Relaxed point defects in In2VPO8 (Amm2)

Each is one defect in a periodic cell, named by the atoms that it adds and removes. Nearby atoms may have rearranged, and its site needn't be the most stable one. Unless it was free, the lattice is the bulk crystal's, which may come from another functional.

F in place of one O atom (FIn16O63P8V8, charge -1, atomic moments summing to 1.9 μB), loosely relaxed in r2SCAN:
96
Lattice="0 11.0825 0 -6.7323 5.5413 -8.2508 -6.7323 5.5413 8.2508" pbc="T T T"
F -5.16 5.515 -6.252
O -8.302 16.591 -6.253
O -8.149 11.079 -6.212
O -5.306 11.081 -6.202
V -6.733 11.085 -5.31
V -6.844 16.666 -5.345
O -6.702 7.035 -4.296
O -6.731 9.664 -4.292
O -6.735 12.501 -4.292
O -6.703 15.139 -4.341
In -8.416 8.296 -4.177
In -8.403 13.902 -4.195
In -5.043 13.87 -4.17
In -5.026 8.325 -4.143
O -10.059 9.808 -3.862
O -10.054 12.367 -3.865
O -3.36 4.267 -3.839
O -3.363 6.821 -3.834
O -3.368 9.811 -3.839
O -3.376 12.369 -3.838
O -10.099 15.347 -3.833
O -10.093 17.903 -3.832
P -10.071 11.089 -2.952
P -3.365 5.542 -2.917
P -3.376 11.091 -2.919
P -10.097 16.624 -2.915
O -11.376 11.088 -2.169
O -4.634 5.539 -2.089
O -2.091 5.541 -2.092
O -8.137 8.32 -2.084
O -5.316 8.321 -2.052
O -8.839 11.087 -2.073
O -4.648 11.086 -2.094
O -2.104 11.089 -2.091
O -8.137 13.846 -2.091
O -5.321 13.845 -2.072
O -11.366 16.624 -2.084
O -8.826 16.624 -2.087
V -6.735 8.313 -1.168
V -6.735 13.849 -1.18
O -6.74 6.863 -0.175
O -6.74 9.758 -0.168
O -6.736 12.407 -0.176
O -6.742 15.292 -0.177
In -11.735 11.073 -0.114
In -5.029 5.534 -0.031
In -1.711 5.54 -0.031
In -8.44 11.084 -0.016
In -5.02 11.081 -0.028
In -1.722 11.073 -0.033
In -11.761 16.623 -0.024
In -8.45 16.619 -0.025
O -3.386 4.057 0.285
O -3.392 7.015 0.277
O -10.092 9.595 0.277
O -3.411 9.56 0.257
O -10.1 12.564 0.285
O -3.402 12.594 0.268
O -10.1 15.12 0.295
O -10.088 18.119 0.284
P -10.098 8.315 1.203
P -3.391 8.297 1.192
P -10.106 13.841 1.213
P -3.383 13.857 1.201
O -2.104 2.783 2.015
O -5.332 5.539 2.05
O -8.834 8.322 2.042
O -4.653 8.299 2.037
O -2.114 8.286 2.003
O -11.381 13.827 2.033
O -8.84 13.839 2.049
O -4.643 13.859 2.048
O -11.376 19.402 2.013
O -8.139 11.082 2.063
O -5.324 11.084 2.053
O -8.151 16.62 2.051
V -6.727 11.081 2.968
V -6.74 16.623 2.958
O -6.738 6.986 3.953
O -6.722 9.633 3.962
O -6.724 12.527 3.965
O -6.732 15.177 3.953
In -8.449 8.319 4.116
In -5.004 8.298 4.108
In -8.443 13.849 4.119
In -5.006 13.861 4.115
O -8.143 8.287 6.191
O -5.297 8.298 6.183
O -8.152 13.876 6.193
O -5.29 13.867 6.187
V -6.717 8.296 7.087
V -6.718 13.861 7.083
O -6.695 6.853 8.111
O -6.732 9.751 8.076
O -6.732 12.402 8.072
O -6.698 15.304 8.108

F in place of one O atom (FIn16O63P8V8, atomic moments summing to 0.9 μB), loosely relaxed in r2SCAN:
96
Lattice="0 11.0825 0 -6.7323 5.5413 -8.2508 -6.7323 5.5413 8.2508" pbc="T T T"
F -5.142 5.57 -6.216
O -8.136 11.085 -6.209
O -5.315 11.079 -6.201
O -8.269 16.642 -6.198
V -6.73 11.082 -5.3
V -6.804 16.571 -5.349
O -6.715 7.021 -4.402
O -6.736 9.66 -4.291
O -6.728 12.511 -4.292
O -6.702 15.139 -4.338
In -8.416 8.274 -4.192
In -5.039 8.303 -4.176
In -8.427 13.863 -4.183
In -5.014 13.824 -4.139
O -10.071 9.792 -3.861
O -10.075 12.359 -3.866
O -3.36 4.255 -3.832
O -3.357 6.815 -3.838
O -3.361 9.791 -3.83
O -3.351 12.352 -3.832
O -10.103 15.336 -3.828
O -10.107 17.9 -3.835
P -10.087 11.076 -2.955
P -3.365 5.539 -2.917
P -3.359 11.071 -2.912
P -10.102 16.621 -2.917
O -11.391 11.079 -2.17
O -4.635 5.54 -2.091
O -2.091 5.538 -2.091
O -8.137 8.308 -2.103
O -5.332 8.306 -2.092
O -8.853 11.083 -2.079
O -4.634 11.079 -2.093
O -2.092 11.073 -2.075
O -8.128 13.857 -2.1
O -5.319 13.854 -2.066
O -11.373 16.624 -2.086
O -8.832 16.626 -2.087
V -6.739 8.31 -1.189
V -6.735 13.857 -1.175
O -6.741 6.871 -0.185
O -6.739 9.755 -0.191
O -6.739 12.41 -0.183
O -6.742 15.297 -0.178
In -11.729 11.081 -0.114
In -5.034 5.546 -0.034
In -1.722 5.545 -0.028
In -8.436 11.082 -0.02
In -5.031 11.081 -0.032
In -1.729 11.101 -0.005
In -11.75 16.624 -0.025
In -8.447 16.629 -0.029
O -3.387 4.065 0.282
O -3.381 7.03 0.28
O -10.108 9.605 0.29
O -3.39 9.583 0.273
O -10.098 12.565 0.275
O -3.403 12.595 0.264
O -10.092 15.127 0.279
O -10.105 18.128 0.297
P -10.108 8.324 1.215
P -3.378 8.311 1.197
P -10.098 13.848 1.198
P -3.387 13.864 1.195
O -2.106 2.781 2.005
O -5.341 5.544 2.046
O -8.841 8.327 2.047
O -4.642 8.309 2.038
O -2.099 8.307 2.012
O -5.334 11.082 2.047
O -11.376 13.844 2.012
O -8.835 13.843 2.036
O -4.649 13.862 2.038
O -11.383 19.421 2.039
O -8.132 11.081 2.059
O -8.144 16.626 2.05
V -6.728 11.081 2.969
V -6.74 16.623 2.961
O -6.733 6.984 3.957
O -6.723 9.635 3.964
O -6.727 12.525 3.966
O -6.734 15.175 3.951
In -8.436 8.317 4.111
In -5.014 8.304 4.102
In -8.441 13.843 4.104
In -5.014 13.855 4.105
O -8.121 8.28 6.197
O -5.325 8.296 6.189
O -8.123 13.875 6.194
O -5.33 13.875 6.193
V -6.72 8.302 7.111
V -6.727 13.867 7.113
O -6.695 6.861 8.131
O -6.734 9.761 8.076
O -6.731 12.41 8.08
O -6.71 15.311 8.134
